Relaxed surfaces of MoC2Zr4N2V (Pmma)

Miller indices refer to the conventional cell with roughly a = 4.6 Å, b = 4.6 Å, c = 12.2 Å. A slab's termination, or an adsorbate's site, needn't be the most stable one. Unless it was free, the lattice is the bulk crystal's, which may come from another functional.

A (001) slab with H added as an adsorbate (C8HMo4N8V4Zr16), relaxed in r2SCAN with the first 20 atoms held:
41
Lattice="4.6373 4.6419 0 -4.6373 4.6419 0 0 0 24.9292" pbc="T T F"
N 0 1.16 6.265
N -2.319 3.481 6.268
N 2.319 3.481 6.268
N 0 5.802 6.265
Zr 0 3.481 6.38
Zr -2.319 5.802 6.395
Zr 2.319 5.802 6.395
Zr 0 8.123 6.38
C 0 3.481 8.505
C 0 8.123 8.505
Zr 0 1.16 8.612
Zr -2.319 3.481 8.628
Zr 2.319 3.481 8.628
C -2.319 5.802 8.551
Zr 0 5.802 8.612
C 2.319 5.802 8.551
Mo 0 3.481 10.625
Mo 0 8.123 10.625
V -2.319 5.802 10.653
V 2.319 5.802 10.653
Mo 0 1.161 11.798
V -2.319 3.482 11.767
V 2.319 3.481 11.753
Mo 0 5.802 11.798
Zr 0.015 3.482 13.832
C 2.318 3.482 13.826
Zr -2.319 5.817 13.819
Zr 2.318 5.789 13.819
Zr -0.016 8.123 13.832
C -0.001 1.161 13.923
C -2.319 3.482 13.855
C -0.001 5.802 13.923
Zr -2.319 3.482 16.028
Zr 0 1.16 16.068
N -0.019 3.482 16.135
N -2.319 5.782 16.127
Zr -0.001 5.803 16.068
N 2.318 5.821 16.129
N 0.019 8.124 16.133
Zr 2.317 3.482 16.215
H 2.325 3.475 18.155

A (001) slab with H added as an adsorbate (C8HMo4N8V4Zr16), relaxed in r2SCAN with the first 20 atoms held:
41
Lattice="4.6373 4.6419 0 -4.6373 4.6419 0 0 0 24.9292" pbc="T T F"
N 0 1.16 6.265
N -2.319 3.481 6.268
N 2.319 3.481 6.268
N 0 5.802 6.265
Zr 0 3.481 6.38
Zr -2.319 5.802 6.395
Zr 2.319 5.802 6.395
Zr 0 8.123 6.38
C 0 3.481 8.505
C 0 8.123 8.505
Zr 0 1.16 8.612
Zr -2.319 3.481 8.628
Zr 2.319 3.481 8.628
C -2.319 5.802 8.551
Zr 0 5.802 8.612
C 2.319 5.802 8.551
Mo 0 3.481 10.625
Mo 0 8.123 10.625
V -2.319 5.802 10.653
V 2.319 5.802 10.653
Mo 0.006 1.16 11.815
V -2.319 3.488 11.79
V 2.318 3.475 11.79
Mo -0.006 5.802 11.815
Zr 0 3.48 13.821
Zr -2.319 5.801 13.788
Zr 2.318 5.801 13.774
Zr 0 8.123 13.821
C 0.003 1.16 13.935
C -2.319 3.484 13.89
C 2.319 3.477 13.89
C -0.003 5.802 13.935
Zr -0.064 1.159 16.042
Zr -2.319 3.418 16.025
Zr 2.318 3.542 16.025
Zr 0.062 5.801 16.042
N -0.001 3.479 16.182
N 2.317 5.801 16.154
N 0 8.123 16.182
N -2.319 5.801 16.319
H -2.325 5.8 17.35
